Relaxed point defects in BaSiO3 (P212121)

Each is one defect in a periodic cell, named by the atoms that it adds and removes. Nearby atoms may have rearranged, and its site needn't be the most stable one. Unless it was free, the lattice is the bulk crystal's, which may come from another functional.

F in place of one O atom (Ba16FO47Si16, charge +1), loosely relaxed in r2SCAN:
80
Lattice="9.1773 -5.6173 0 -9.1773 -5.6173 0 0 0 -12.473" pbc="T T T"
O -6.071 -6.89 -11.93
O -1.48 -6.847 -11.906
O 3.122 -6.792 -11.897
O -1.479 -1.196 -11.94
Si -3.107 -6.766 -11.562
Si 1.481 -1.16 -11.574
Si 1.513 -6.761 -11.479
Si 6.085 -6.751 -11.521
O -7.986 -5.233 -11.264
O -3.435 -5.215 -11.334
O 5.783 -5.239 -11.084
O 1.187 -5.287 -10.945
Ba -5.637 -3.918 -10.767
Ba -1.093 -3.885 -10.766
Ba -1.031 -9.488 -10.695
Ba 3.539 -3.85 -10.594
O 1.246 -7.922 -10.405
O -3.406 -7.801 -10.381
O -3.383 -2.253 -10.411
O 1.154 -2.229 -10.43
O -1.228 -4.954 -8.352
O -5.787 -5.031 -8.301
O 8.002 -4.979 -8.285
Ba 0.933 -6.54 -8.152
O 3.394 -5.138 -8.215
Ba 5.754 -6.558 -8.115
Ba 1.035 -1.108 -8.056
Ba -3.524 -6.705 -8.017
O 3.391 -2.47 -7.66
F 3.44 -8.108 -7.605
O -1.158 -7.969 -7.482
O -1.197 -2.369 -7.428
Si -1.47 -9.502 -7.153
Si 3.092 -3.964 -7.166
Si -1.519 -3.916 -7.171
Si -6.109 -4.032 -7.137
O 1.49 -9.513 -6.781
O -3.136 -4.015 -6.792
O 1.47 -4.013 -6.781
O 6.083 -3.952 -6.781
O -0.798 -9.932 -5.694
O -0.837 -4.402 -5.729
O 3.779 -4.255 -5.681
O -5.397 -4.228 -5.695
Si 0.815 -10.056 -5.328
Si -3.772 -4.45 -5.319
Si 0.783 -4.472 -5.332
Si 5.399 -4.466 -5.344
O -8.014 -5.991 -5.151
O 5.654 -6.042 -5.188
O -3.553 -6.014 -5.061
O 1.119 -6.005 -5.016
Ba -1.245 -7.341 -4.454
Ba -1.259 -1.709 -4.481
Ba -5.854 -7.398 -4.388
Ba 3.333 -7.32 -4.377
O 1.055 -3.397 -4.177
O -3.431 -9.1 -4.131
O 1.137 -9.042 -4.139
O -3.449 -3.415 -4.149
O -1.124 -6.254 -2.065
O -5.674 -6.229 -2.053
O 3.465 -6.21 -2.06
O 8.057 -6.237 -2.097
Ba 1.253 -10.181 -1.77
Ba -3.352 -4.562 -1.771
Ba 1.224 -4.536 -1.804
Ba 5.854 -4.508 -1.725
O 3.456 -3.231 -1.255
O 3.482 -8.798 -1.158
O -1.13 -3.221 -1.18
O -1.031 -8.838 -1.135
Si -5.391 -7.32 -0.913
Si -0.78 -7.275 -0.88
Si 3.783 -7.246 -0.882
Si -0.819 -1.668 -0.925
O 0.809 -1.571 -0.568
O -3.766 -7.262 -0.539
O 0.824 -7.06 -0.489
O 5.4 -7.105 -0.52

F in place of one O atom (Ba16FO47Si16, charge -1), loosely relaxed in r2SCAN:
80
Lattice="9.1773 -5.6173 0 -9.1773 -5.6173 0 0 0 -12.473" pbc="T T T"
O -1.485 -6.719 -11.978
O 3.091 -6.839 -11.922
O -1.497 -1.327 -11.945
O -6.106 -7.004 -11.844
Si 6.069 -6.782 -11.554
Si 1.466 -6.738 -11.576
Si 1.437 -1.215 -11.567
Si -3.078 -6.771 -11.508
O -7.994 -5.262 -11.378
O 1.19 -5.199 -11.23
O 5.799 -5.249 -11.2
O -3.439 -5.336 -10.908
Ba -1.039 -9.528 -10.811
Ba -1.091 -3.922 -10.779
Ba -5.671 -3.893 -10.685
Ba 3.566 -3.912 -10.616
O -3.3 -7.968 -10.47
O 1.146 -7.826 -10.447
O -3.44 -2.24 -10.414
O 1.063 -2.188 -10.356
O 8.034 -4.96 -8.41
O -0.968 -4.901 -8.37
O -5.767 -5.023 -8.31
Ba -3.496 -6.626 -8.169
O 3.406 -5.078 -8.228
Ba 1.116 -6.651 -8.058
Ba 5.654 -6.712 -8.009
Ba 1.084 -1.017 -8.044
O 3.453 -2.418 -7.753
O 3.387 -8.042 -7.467
O -1.124 -8.009 -7.427
O -1.129 -2.312 -7.373
Si -1.443 -9.567 -7.207
Si -1.404 -3.888 -7.208
Si 3.131 -3.881 -7.201
Si -5.859 -3.993 -7.063
O -3.038 -4.06 -7.04
O 6.121 -4.064 -6.805
O 1.519 -3.872 -6.777
O 1.759 -9.849 -6.475
O -0.741 -10.113 -5.813
Si -3.977 -4.374 -5.652
O -0.789 -4.364 -5.729
O 3.815 -4.143 -5.715
Si 0.84 -4.425 -5.36
O -3.664 -5.924 -5.269
Si 5.412 -4.38 -5.326
Si 0.789 -10.077 -5.163
O 1.178 -5.974 -5.152
O 5.625 -5.918 -4.939
Ba -1.283 -7.218 -4.616
O -8.182 -5.931 -4.568
Ba -5.889 -7.2 -4.457
O -3.501 -3.308 -4.529
Ba -1.286 -1.736 -4.459
Ba 3.283 -7.458 -4.445
O -3.402 -8.923 -4.19
O 0.84 -8.85 -4.139
O 1.108 -3.419 -4.145
F -5.8 -4.479 -3.795
O -1.166 -6.277 -2.162
Ba -3.573 -4.628 -2.176
O 3.423 -6.325 -2.089
O -5.798 -6.457 -2.001
O 8.068 -6.235 -2.048
Ba 1.31 -10.253 -1.915
Ba 5.871 -4.604 -1.866
Ba 1.249 -4.543 -1.776
O -1.22 -3.254 -1.342
O 3.509 -8.895 -1.067
O -1.142 -8.833 -1.114
Si -0.835 -7.269 -0.95
O 3.598 -3.382 -1.021
Si 3.771 -7.323 -0.888
Si -0.846 -1.746 -0.949
Si -5.389 -7.422 -0.809
O 0.788 -7.111 -0.578
O 5.387 -7.137 -0.553
O -3.797 -7.078 -0.494
O 0.779 -1.746 -0.537

F in place of one O atom (Ba16FO47Si16, atomic moments summing to 0.5 μB), loosely relaxed in r2SCAN:
80
Lattice="9.1773 -5.6173 0 -9.1773 -5.6173 0 0 0 -12.473" pbc="T T T"
O 3.103 -6.967 -11.904
O -6.068 -6.864 -11.945
O -1.485 -6.861 -11.923
O -1.474 -1.263 -11.933
Si 1.484 -6.774 -11.57
Si -3.112 -6.742 -11.575
Si 1.489 -1.132 -11.57
Si 6.086 -6.766 -11.546
O -7.989 -5.204 -11.269
O -3.409 -5.186 -11.328
O 1.22 -5.224 -11.266
O 5.766 -5.209 -11.337
Ba -1.042 -3.88 -10.755
Ba -1.066 -9.494 -10.705
Ba -5.641 -3.92 -10.697
Ba 3.529 -3.872 -10.71
O -3.431 -7.781 -10.401
O 1.129 -7.823 -10.415
O 1.181 -2.199 -10.418
O -3.381 -2.155 -10.335
O -1.131 -4.954 -8.363
O -5.834 -5.159 -8.299
O 3.465 -5.002 -8.326
O 7.947 -5.01 -8.318
Ba 0.983 -6.664 -8.088
Ba -3.59 -6.717 -7.989
Ba 1.054 -1.05 -8.029
Ba 5.67 -6.693 -7.947
O -1.222 -7.999 -7.512
O 3.333 -2.443 -7.372
Si -6.057 -3.878 -7.313
O -1.127 -2.393 -7.33
Si -1.504 -9.54 -7.172
Si -1.445 -3.954 -7.154
Si 3.106 -4.01 -7.121
O 1.503 -9.495 -6.856
F 3.269 -7.549 -6.857
O -3.076 -4.053 -6.838
O 6.067 -4.048 -6.754
O 1.504 -4.259 -6.737
O -5.379 -4.225 -5.82
O -0.775 -9.931 -5.735
O -0.804 -4.514 -5.716
O 3.792 -4.42 -5.661
Si 0.856 -10.024 -5.398
Si -3.791 -4.452 -5.386
Si 0.801 -4.501 -5.251
Si 5.408 -4.477 -5.281
O -8.003 -5.96 -5.167
O -3.547 -6.013 -5.101
O 5.742 -6.003 -4.941
O 1.108 -5.94 -4.627
Ba -5.836 -7.369 -4.456
Ba -1.263 -7.335 -4.46
Ba -1.214 -1.711 -4.478
Ba 3.359 -7.397 -4.261
O -3.475 -8.996 -4.154
O 1.132 -9.021 -4.184
O -3.438 -3.43 -4.207
O 1.054 -3.289 -4.233
O -1.158 -6.252 -2.069
O -5.69 -6.186 -2.073
O 8.058 -6.228 -2.076
O 3.537 -6.123 -1.96
Ba 1.24 -4.582 -1.877
Ba 1.224 -10.171 -1.805
Ba -3.357 -4.545 -1.815
Ba 5.826 -4.548 -1.792
O 3.455 -8.774 -1.401
O 3.451 -3.191 -1.291
O -1.104 -8.853 -1.182
O -1.091 -3.225 -1.239
Si -5.4 -7.282 -0.942
Si -0.818 -7.301 -0.913
Si 3.798 -7.292 -0.903
Si -0.801 -1.68 -0.929
O -3.778 -7.213 -0.555
O 0.809 -7.174 -0.564
O 0.817 -1.555 -0.559
O 5.409 -7.298 -0.498

F in place of one O atom (Ba16FO47Si16, charge +1), relaxed in HSE06:
80
Lattice="9.1773 -5.6173 0 -9.1773 -5.6173 0 0 0 -12.473" pbc="T T T"
O -6.079 -6.883 -11.924
O -1.489 -6.846 -11.929
O 3.109 -6.778 -11.943
O -1.491 -1.212 -11.929
Si -3.106 -6.737 -11.556
Si 1.496 -6.718 -11.536
Si 6.072 -6.714 -11.547
Si 1.482 -1.119 -11.549
O -7.952 -5.182 -11.268
O -3.423 -5.185 -11.321
O 1.176 -5.197 -11.163
O 5.789 -5.18 -11.192
Ba -5.637 -3.81 -10.861
Ba -1.017 -9.475 -10.688
Ba -1.093 -3.856 -10.727
Ba 3.535 -3.838 -10.689
O -3.403 -7.758 -10.364
O 1.23 -7.819 -10.408
O -3.436 -2.182 -10.42
O 1.151 -2.159 -10.382
O -1.184 -5.003 -8.338
O 7.99 -5.044 -8.313
F -5.71 -4.923 -8.278
O 3.404 -4.933 -8.303
Ba 1.058 -6.562 -8.101
Ba 5.628 -6.6 -8.075
Ba -3.39 -6.828 -7.954
Ba 0.914 -1.205 -7.982
O -1.087 -8.057 -7.494
O 3.401 -2.32 -7.464
O 3.377 -8.038 -7.436
O -1.306 -2.422 -7.449
Si -1.444 -9.582 -7.166
Si -1.538 -3.978 -7.166
Si 3.104 -3.864 -7.154
Si -6.107 -3.905 -7.04
O 1.498 -9.847 -6.824
O -3.144 -4.187 -6.794
O 1.481 -3.951 -6.769
O 6.11 -3.973 -6.784
O -0.789 -10.031 -5.71
O -5.4 -4.482 -5.707
O -0.825 -4.384 -5.723
O 3.8 -4.3 -5.711
Si 5.417 -4.48 -5.351
Si 0.812 -10.188 -5.319
Si -3.772 -4.561 -5.304
Si 0.795 -4.496 -5.348
O 1.115 -6.053 -5.16
O 5.681 -6.046 -5.16
O -8.098 -6.107 -4.992
O -3.473 -6.088 -4.958
Ba 3.36 -7.314 -4.451
Ba -5.844 -7.429 -4.378
Ba -1.196 -7.413 -4.428
Ba -1.289 -1.786 -4.42
O 1.18 -9.092 -4.222
O -3.502 -3.456 -4.188
O -3.422 -9.108 -4.147
O 1.09 -3.5 -4.138
O -1.115 -6.256 -2.082
O 3.455 -6.244 -2.107
O 8.058 -6.233 -2.079
O -5.692 -6.217 -2.05
Ba 1.247 -10.191 -1.796
Ba -3.333 -4.597 -1.801
Ba 1.223 -4.538 -1.75
Ba 5.853 -4.516 -1.742
O 3.469 -3.211 -1.252
O -1.058 -8.837 -1.185
O -1.124 -3.208 -1.197
O 3.501 -8.816 -1.129
Si -5.398 -7.297 -0.908
Si -0.794 -7.285 -0.901
Si 3.785 -7.251 -0.915
Si -0.818 -1.663 -0.909
O -3.781 -7.226 -0.522
O 0.816 -7.121 -0.521
O 5.397 -7.097 -0.544
O 0.8 -1.553 -0.528

F in place of one O atom (Ba16FO47Si16, atomic moments summing to 0.5 μB), relaxed in HSE06:
80
Lattice="9.1773 -5.6173 0 -9.1773 -5.6173 0 0 0 -12.473" pbc="T T T"
O -6.091 -6.899 -11.961
O -1.489 -6.892 -11.934
O 3.102 -6.899 -11.893
O -1.493 -1.251 -11.934
Si -3.109 -6.749 -11.58
Si 1.471 -1.124 -11.591
Si 1.487 -6.753 -11.536
Si 6.072 -6.743 -11.538
O -7.992 -5.18 -11.375
O -3.393 -5.187 -11.376
O 5.774 -5.191 -11.279
O 1.203 -5.209 -11.224
Ba -1.04 -9.486 -10.707
Ba -5.644 -3.936 -10.747
Ba -1.061 -3.859 -10.745
Ba 3.535 -3.832 -10.708
O -3.412 -7.764 -10.385
O 1.169 -7.802 -10.372
O -3.407 -2.153 -10.35
O 1.133 -2.151 -10.415
F -5.821 -5.71 -8.926
O -1.152 -4.93 -8.354
O 7.985 -4.975 -8.327
O 3.455 -4.891 -8.325
Ba 0.989 -6.586 -8.062
Ba -3.57 -6.736 -7.982
Ba 5.652 -6.619 -7.986
Ba 1.064 -1.097 -8.004
O -1.184 -7.993 -7.46
O -1.201 -2.374 -7.356
Si -1.471 -9.537 -7.161
O 3.377 -2.382 -7.229
Si 3.118 -9.278 -7.092
Si 3.12 -3.953 -7.077
Si -1.482 -3.934 -7.15
O 3.318 -7.694 -7.041
O 1.528 -9.688 -6.865
O -3.101 -4.097 -6.811
O 1.506 -4.159 -6.726
O 6.096 -4.042 -6.746
O -5.384 -4.422 -5.789
O -0.759 -9.969 -5.727
O 3.811 -4.455 -5.653
O -0.812 -4.437 -5.711
Si 0.858 -10.111 -5.375
Si -3.776 -4.511 -5.347
Si 0.791 -4.502 -5.265
Si 5.432 -4.497 -5.286
O -8.047 -6.039 -5.088
O -3.484 -6.046 -5.018
O 5.765 -6.025 -4.972
O 1.086 -6 -4.806
Ba -1.221 -1.76 -4.458
Ba -5.829 -7.4 -4.426
Ba -1.231 -7.38 -4.437
Ba 3.369 -7.325 -4.342
O 1.193 -9.064 -4.219
O -3.491 -3.441 -4.199
O 1.071 -3.374 -4.168
O -3.456 -9.043 -4.138
O -5.682 -6.201 -2.07
O -1.122 -6.245 -2.068
O 8.042 -6.245 -2.08
O 3.491 -6.177 -1.995
Ba 1.242 -10.19 -1.813
Ba -3.358 -4.57 -1.811
Ba 1.225 -4.568 -1.817
Ba 5.832 -4.554 -1.765
O 3.465 -8.81 -1.261
O 3.457 -3.204 -1.313
O -1.078 -8.844 -1.237
O -1.128 -3.228 -1.222
Si -5.403 -7.3 -0.944
Si -0.801 -7.302 -0.915
Si 3.779 -7.287 -0.885
Si -0.826 -1.686 -0.925
O 0.794 -1.586 -0.567
O -3.787 -7.242 -0.544
O 0.811 -7.169 -0.523
O 5.393 -7.218 -0.504

F in place of one O atom (Ba16FO47Si16, charge -1), relaxed in HSE06:
80
Lattice="9.1773 -5.6173 0 -9.1773 -5.6173 0 0 0 -12.473" pbc="T T T"
O -6.123 -6.941 -12.019
O -1.481 -6.844 -11.951
O 3.085 -7.068 -11.892
O -1.512 -1.234 -11.941
Si 1.488 -6.773 -11.558
Si -3.096 -6.749 -11.568
Si 1.462 -1.13 -11.595
Si 6.05 -6.757 -11.543
O 1.281 -5.197 -11.351
O -7.986 -5.188 -11.338
O -3.397 -5.199 -11.311
O 5.717 -5.205 -11.331
Ba -1.075 -9.487 -10.726
Ba -1.027 -3.877 -10.745
Ba -5.648 -4.007 -10.601
Ba 3.541 -3.735 -10.647
O -3.342 -7.8 -10.391
O 1.084 -7.745 -10.354
O 1.081 -2.176 -10.448
O -3.396 -2.147 -10.332
F -5.804 -6.29 -9.388
O -1.138 -4.928 -8.345
O 8.006 -4.937 -8.334
O 3.499 -4.84 -8.314
Ba 0.994 -6.679 -7.984
Ba 5.612 -6.67 -7.967
Ba -3.628 -6.646 -8.004
Ba 1.121 -0.998 -8.039
O -1.272 -7.979 -7.394
O -1.127 -2.365 -7.35
Si 3.177 -9.289 -7.215
Si -1.496 -9.545 -7.138
Si -1.447 -3.921 -7.142
O 3.358 -2.372 -7.136
O 3.329 -7.666 -7.003
Si 3.13 -3.953 -7.039
O 1.517 -9.566 -6.807
O -3.066 -4.035 -6.792
O 1.524 -4.224 -6.708
O 6.084 -4.147 -6.725
O -0.772 -9.977 -5.713
O -0.787 -4.451 -5.709
O -5.379 -4.323 -5.738
O 3.812 -4.478 -5.621
Si 0.861 -10.057 -5.364
Si -3.781 -4.463 -5.344
Si 0.806 -4.489 -5.235
Si 5.425 -4.496 -5.238
O -8.018 -5.988 -5.089
O -3.49 -6.012 -5.052
O 5.756 -5.991 -4.794
O 1.093 -5.961 -4.693
Ba -1.253 -7.349 -4.457
Ba -1.187 -1.72 -4.486
Ba -5.812 -7.355 -4.415
Ba 3.358 -7.401 -4.32
O -3.454 -8.975 -4.159
O 1.117 -9.037 -4.159
O -3.414 -3.429 -4.18
O 1.079 -3.318 -4.183
O -1.132 -6.259 -2.079
O 8.008 -6.264 -2.091
O -5.655 -6.125 -2.068
O 3.493 -6.131 -1.929
Ba 1.23 -10.171 -1.801
Ba 1.244 -4.589 -1.841
Ba 5.807 -4.593 -1.818
Ba -3.359 -4.538 -1.807
O 3.464 -8.788 -1.45
O 3.477 -3.15 -1.461
O -1.122 -8.855 -1.197
O -1.111 -3.24 -1.181
Si -5.396 -7.274 -0.99
Si -0.813 -7.31 -0.923
Si 3.774 -7.321 -0.904
Si -0.84 -1.684 -0.924
O 0.775 -1.543 -0.581
O 5.384 -7.3 -0.493
O -3.796 -7.227 -0.525
O 0.803 -7.217 -0.537
